Relaxed structures: amorphous Fe65Co18Nb17

A learned potential made each cell by melting and quenching, and DFT then relaxed it at 0 K.

A cell of the glass, with its volume free (Co17Fe64Nb17), relaxed in r2SCAN:
98
Lattice="10.8088 0 0 0 10.8088 0 0 0 10.8088" pbc="T T T"
Fe 2.94 3.295 0.084
Fe 4.704 0.961 0.19
Fe 5.986 9.314 0.156
Fe 7.908 0.018 0.327
Nb 1.792 0.728 0.299
Fe 7.181 2.328 0.445
Fe 8.672 5.969 0.415
Fe 1.967 6.213 0.406
Co 8.565 8.488 0.355
Fe 9.91 1.503 0.622
Fe 6.293 6.912 0.561
Fe 0.786 3.27 1.145
Co 3.717 9.864 1.192
Fe 6.743 4.66 1.3
Co 10.618 5.367 1.291
Fe 10.201 10.053 1.339
Fe 4.825 3.014 1.643
Fe 0.179 7.774 1.672
Fe 9.089 3.345 1.929
Nb 4.151 5.509 2.032
Fe 2.728 7.862 2.06
Fe 3.126 1.314 2.323
Fe 5.196 8.197 2.338
Fe 7.466 9.582 2.33
Nb 5.687 0.425 2.468
Fe 7.977 7.288 2.453
Fe 1.442 10.004 2.516
Fe 8.51 1.043 2.598
Fe 1.696 5.797 2.701
Nb 0.315 1.483 3.054
Fe 6.832 2.999 3.112
Fe 2.507 3.479 3.34
Fe 10.79 4.22 3.446
Fe 8.325 5.041 3.428
Co 6.192 6.104 3.498
Fe 10.154 6.578 3.599
Nb 9.541 9.39 3.743
Co 1.289 7.984 3.914
Nb 3.446 9.6 3.988
Co 4.782 2.457 4.152
Fe 3.849 7.106 4.331
Fe 8.996 2.946 4.518
Nb 6.34 8.805 4.557
Fe 4.493 4.766 4.671
Nb 7.211 0.906 4.836
Fe 2.744 1.322 4.798
Co 4.942 0.22 5.045
Nb 1.502 5.596 5.132
Fe 8.08 6.905 5.117
Fe 0.659 2.941 5.242
Fe 9.832 0.933 5.344
Fe 6.9 4.147 5.391
Nb 0.874 10.185 5.491
Fe 10.533 7.7 5.656
Fe 9.673 5.05 5.836
Co 3.03 3.529 5.933
Co 5.681 6.433 5.889
Fe 2.18 8.112 6.21
Fe 8.715 9.565 6.164
Co 4.489 8.433 6.45
Co 3.3 10.495 6.739
Fe 3.379 6.004 6.775
Nb 4.82 1.899 6.939
Co 6.135 10.348 6.971
Co 7.962 1.031 7.144
Nb 1.649 1.694 7.133
Fe 6.87 8.157 7.131
Fe 9.769 2.847 7.2
Fe 7.369 5.677 7.292
Fe 0.984 4.226 7.415
Co 9.137 7.334 7.414
Fe 10.258 0.377 7.65
Co 5.133 4.552 7.594
Fe 0.71 6.51 7.601
Fe 0.08 8.892 7.807
Nb 7.287 3.144 8.15
Fe 3.08 3.579 8.446
Fe 9.404 5.186 8.501
Nb 5.215 6.944 8.622
Co 2.55 8.115 8.557
Fe 1.734 10.375 8.575
Nb 8.207 9.67 8.761
Nb 4.509 9.804 8.93
Fe 2.658 5.832 9.013
Fe 3.393 1.295 9.065
Fe 6.39 0.835 9.19
Fe 8.86 1.467 9.328
Fe 7.751 7.194 9.319
Fe 0.509 2.225 9.384
Fe 5.205 3.002 9.713
Fe 6.889 4.975 9.719
Fe 0.62 4.647 9.809
Nb 10.489 7.399 9.871
Co 10.409 10.385 9.882
Fe 9.196 3.692 10.346
Fe 4.522 5.185 10.403
Fe 3.972 7.677 10.807
Fe 1.718 8.914 10.768

A cell of the glass, with its volume free (Co19Fe66Nb17), relaxed in r2SCAN:
102
Lattice="10.9278 0 0 0 10.9278 0 0 0 10.9278" pbc="T T T"
Fe 0.687 8.816 0.202
Nb 2.536 10.604 0.207
Nb 7.243 7.524 0.263
Co 8.99 1.37 0.634
Co 3.598 4.28 0.641
Fe 10.518 4.938 0.676
Fe 4.965 0.44 0.874
Fe 7.077 9.973 0.983
Nb 7.885 3.857 1.051
Fe 2.936 8.245 1.2
Co 5.285 2.794 1.332
Fe 10.881 0.183 1.394
Co 10.786 2.695 1.57
Fe 8.927 6.305 1.722
Nb 2.508 1.886 1.79
Fe 5.518 5.174 1.763
Fe 9.681 8.733 1.764
Co 1.544 4.487 2.02
Fe 7.126 1.422 2.05
Fe 3.209 6.02 2.195
Nb 5.24 7.863 2.248
Nb 0.662 7.036 2.298
Fe 1.438 9.65 2.606
Fe 3.853 10.186 2.78
Fe 8.809 10.751 2.92
Fe 7.697 8.332 2.968
Co 6.28 10.274 3.099
Fe 5.006 1.483 3.233
Fe 10.213 4.721 3.179
Fe 7.299 5.734 3.255
Nb 9.178 2.4 3.547
Fe 3.837 3.802 3.469
Fe 6.604 3.397 3.556
Fe 1.115 2.941 3.732
Fe 2.889 7.893 3.664
Fe 0.316 0.658 3.794
Fe 9.556 6.97 4.101
Fe 10.381 9.322 4.099
Fe 4.609 6.095 4.233
Co 3.007 1.288 4.276
Fe 7.148 1.102 4.583
Nb 1.749 5.402 4.64
Fe 5.271 8.447 4.8
Fe 8.773 4.824 5.143
Co 7.256 7.078 5.127
Fe 8.038 9.538 5.117
Fe 5.131 10.749 5.055
Nb 2.503 9.92 5.207
Fe 6.232 4.84 5.405
Fe 0.794 7.683 5.474
Fe 5.136 2.656 5.571
Fe 10.63 3.131 5.641
Fe 9.364 0.689 5.707
Fe 2.558 3.079 5.726
Fe 1.227 1.209 5.93
Fe 3.251 7.341 5.976
Fe 7.69 2.883 6.257
Co 9.399 7.807 6.287
Fe 3.734 4.932 6.479
Fe 10.646 5.619 6.5
Fe 0.129 9.95 6.452
Fe 3.958 0.866 6.625
Co 6.881 0.11 6.711
Co 5.438 6.731 6.651
Co 7.067 8.485 7.034
Nb 7.905 5.789 7.438
Co 2.087 8.72 7.415
Co 1.787 6.087 7.542
Nb 4.621 9.291 7.477
Co 9.026 9.896 7.635
Fe 10.686 1.354 7.682
Fe 9.476 3.709 7.686
Fe 5.666 4.421 7.795
Fe 6.052 1.865 7.893
Fe 3.769 2.744 7.874
Nb 1.298 3.462 8.07
Nb 2.238 0.271 8.154
Nb 0.06 7.792 8.35
Fe 3.82 6.887 8.456
Nb 8.518 1.244 8.613
Fe 6.112 7.312 8.898
Fe 8.497 7.854 8.855
Co 7.445 3.494 9.084
Fe 10.721 5.299 9.105
Fe 6.817 9.914 9.087
Fe 0.234 10.225 9.145
Fe 4.672 0.466 9.268
Fe 3.502 4.638 9.27
Co 2.625 8.613 9.656
Fe 5.233 2.915 9.949
Fe 8.526 5.383 9.989
Fe 3.017 2.089 10.105
Fe 9.839 3.085 10.103
Co 0.565 1.384 10.231
Fe 5.971 5.204 10.167
Fe 6.843 1.147 10.474
Nb 1.797 6.286 10.533
Fe 4.928 9.067 10.459
Nb 9.143 9.932 10.483
Fe 1.371 3.627 10.722
Fe 9.989 7.191 10.721
Co 4.39 6.745 10.907

A cell of the glass, with its volume free (Co17Fe64Nb17), relaxed in r2SCAN:
98
Lattice="10.8012 0 0 0 10.8012 0 0 0 10.8012" pbc="T T T"
Fe 1.408 3.944 0.138
Fe 8.886 9.448 0.169
Fe 2.642 7.707 0.255
Fe 2.138 10.09 0.346
Fe 3.804 3.17 0.383
Co 3.202 5.455 0.476
Nb 4.343 0.719 0.593
Fe 8.45 1.034 0.678
Fe 6.621 10.269 0.686
Fe 10.462 2.438 0.934
Fe 6.989 7.518 0.909
Fe 8.216 3.341 1.088
Fe 1.892 1.684 1.22
Nb 5.829 4.526 1.35
Fe 8.517 5.711 1.626
Nb 0.491 6.272 1.567
Fe 4.768 7.017 1.615
Fe 10.665 0.002 1.791
Co 1.195 8.818 2.24
Co 3.773 9.127 2.189
Nb 9.213 8.172 2.335
Fe 6.641 1.88 2.379
Fe 2.012 4.053 2.354
Co 10.275 4.163 2.472
Fe 8.056 10.395 2.6
Fe 3.901 2.307 2.772
Co 2.512 6.903 2.791
Fe 2.381 0.087 2.857
Fe 5.158 0.102 2.978
Fe 4.004 5.091 3.036
Fe 6.362 8.81 3.036
Fe 9.121 1.829 3.129
Co 7.91 4.033 3.32
Nb 6.787 6.358 3.488
Nb 0.933 2.157 3.691
Fe 9.421 6.014 3.843
Fe 4.4 7.497 3.913
Co 5.696 3.706 3.982
Nb 10.409 10.092 4.18
Fe 0.411 7.58 4.269
Fe 2.308 9.13 4.441
Nb 1.29 5.221 4.546
Fe 5.412 1.589 4.836
Fe 3.215 3.371 4.777
Co 9.756 3.847 4.819
Nb 7.535 0.012 4.964
Fe 3.148 0.956 5.042
Fe 7.565 2.712 5.249
Fe 4.71 5.453 5.248
Nb 4.859 9.608 5.182
Fe 8.584 8.139 5.296
Co 9.651 1.552 5.521
Fe 7.373 5.126 5.761
Fe 6.123 7.479 5.774
Fe 0.969 0.461 5.936
Fe 0.898 3.115 6.246
Fe 9.796 6.068 6.163
Nb 3.057 7.26 6.159
Co 0.679 8.658 6.353
Nb 5.081 3.272 6.737
Co 2.789 4.626 6.698
Fe 2.865 9.915 6.762
Fe 9.501 10.255 6.795
Co 9.285 3.517 7.045
Fe 5.035 0.456 7.063
Co 7.23 9.507 7.256
Fe 7.397 1.476 7.389
Fe 2.643 1.727 7.356
Fe 1.032 6.095 7.367
Fe 5.222 5.797 7.546
Fe 10.328 1.473 7.796
Nb 7.55 6.819 7.755
Co 7.175 3.85 7.913
Nb 4.898 8.494 8.039
Fe 1.05 10.355 8.238
Nb 9.967 8.218 8.353
Fe 9.618 5.337 8.453
Fe 2.03 8.277 8.663
Fe 0.426 3.522 8.769
Co 3.186 6.246 8.786
Fe 4.571 1.996 8.941
Fe 2.821 3.938 8.881
Fe 3.444 10.499 9.031
Fe 8.274 0.087 9.136
Fe 5.92 10.73 9.22
Fe 8.858 2.704 9.457
Fe 5.032 4.351 9.478
Fe 7.153 8.548 9.548
Fe 2.119 1.675 9.686
Fe 0.901 6.19 9.772
Nb 7.416 5.187 10.044
Fe 5.175 6.715 10.039
Nb 10.659 0.496 10.125
Fe 6.556 2.224 10.32
Fe 9.261 7.028 10.494
Fe 9.945 4.638 10.728
Co 0.304 8.596 10.799
Co 4.728 8.948 10.775

A cell of the glass, with its volume free (Co19Fe66Nb17), relaxed in r2SCAN:
102
Lattice="10.9271 0 0 0 10.9271 0 0 0 10.9271" pbc="T T T"
Fe 5.826 6.36 0.018
Fe 7.554 4.545 0.083
Fe 3.598 7.44 0.074
Fe 2.785 0.365 0.164
Fe 5.521 8.962 0.18
Fe 9.901 5.366 0.265
Fe 1.399 8.729 0.295
Fe 10.292 2.435 0.545
Fe 2.93 4.597 0.65
Nb 8.088 7.425 0.956
Fe 9.765 9.475 1.148
Fe 0.562 0.186 1.235
Fe 1.76 2.428 1.235
Co 4.087 2.362 1.189
Fe 10.913 7.215 1.492
Fe 3.257 9.319 1.681
Fe 5.219 0.037 1.769
Fe 8.615 0.792 1.753
Fe 6.421 2.542 1.797
Fe 0.551 4.565 1.863
Fe 2.552 6.764 2.057
Nb 8.85 3.498 2.253
Nb 4.821 4.749 2.263
Co 7.107 5.428 2.312
Fe 7.364 9.582 2.291
Nb 5.279 7.809 2.596
Fe 0.935 9.134 2.774
Fe 2.484 0.371 2.875
Fe 9.479 5.868 2.864
Fe 0.115 1.951 3.027
Fe 2.459 4.07 3.209
Fe 9.661 8.203 3.32
Fe 6.875 0.74 3.562
Nb 4.368 1.918 3.603
Nb 1 6.552 3.928
Fe 7.607 7.284 3.873
Nb 9.603 10.607 3.85
Fe 4.79 10.147 3.995
Fe 6.518 3.205 4.188
Fe 3.631 6.218 4.208
Fe 8.69 2.117 4.289
Fe 2.862 8.789 4.324
Fe 5.956 5.706 4.477
Nb 10.763 4.031 4.639
Fe 8.179 4.793 4.665
Co 6.917 9.43 4.693
Co 1.093 10.804 4.737
Fe 1.865 2.28 4.873
Fe 4.398 3.935 5.126
Fe 9.624 6.592 5.265
Co 0.401 8.516 5.319
Fe 5.145 7.841 5.396
Co 3.216 0.326 5.488
Fe 10.503 1.695 5.69
Fe 2.26 4.696 5.663
Fe 8.934 8.796 5.772
Fe 8.314 0.165 6.098
Nb 5.682 0.959 6.156
Fe 2.649 7.214 6.247
Co 7.805 2.43 6.43
Co 6.493 4.316 6.425
Co 4.557 5.879 6.63
Co 0.558 6.049 6.581
Fe 10.578 10.304 6.641
Nb 7.321 6.851 6.661
Fe 4.295 9.582 6.707
Fe 3.283 2.503 6.797
Fe 1.979 9.562 6.896
Fe 6.742 9.298 7.043
Nb 9.269 4.591 7.083
Fe 1.366 1.062 7.169
Co 0.74 3.396 7.334
Co 9.986 7.639 7.623
Co 4.722 3.963 7.886
Nb 9.701 1.566 8.096
Fe 2.298 4.95 8.057
Fe 3.455 0.429 8.242
Co 7.415 0.612 8.373
Nb 4.798 7.657 8.448
Fe 8.864 9.673 8.353
Co 5.494 1.943 8.455
Co 7.421 3.422 8.617
Fe 6.332 5.487 8.677
Nb 1.787 7.516 8.719
Co 0.005 5.649 8.837
Fe 5.658 10.186 8.892
Nb 0.639 10.115 9.138
Fe 8.547 6.121 9.274
Fe 7.228 8.095 9.281
Fe 9.624 3.657 9.518
Nb 3.115 2.683 9.603
Fe 3.912 5.528 9.633
Fe 3.395 9.476 9.687
Fe 0.855 1.598 9.753
Fe 10.184 7.844 10.06
Fe 0.985 3.997 10.221
Co 9.608 0.268 10.331
Fe 5.133 0.9 10.493
Fe 5.408 3.668 10.458
Nb 7.623 1.915 10.582
Fe 7.6 10.083 10.724
Co 1.365 6.257 10.822
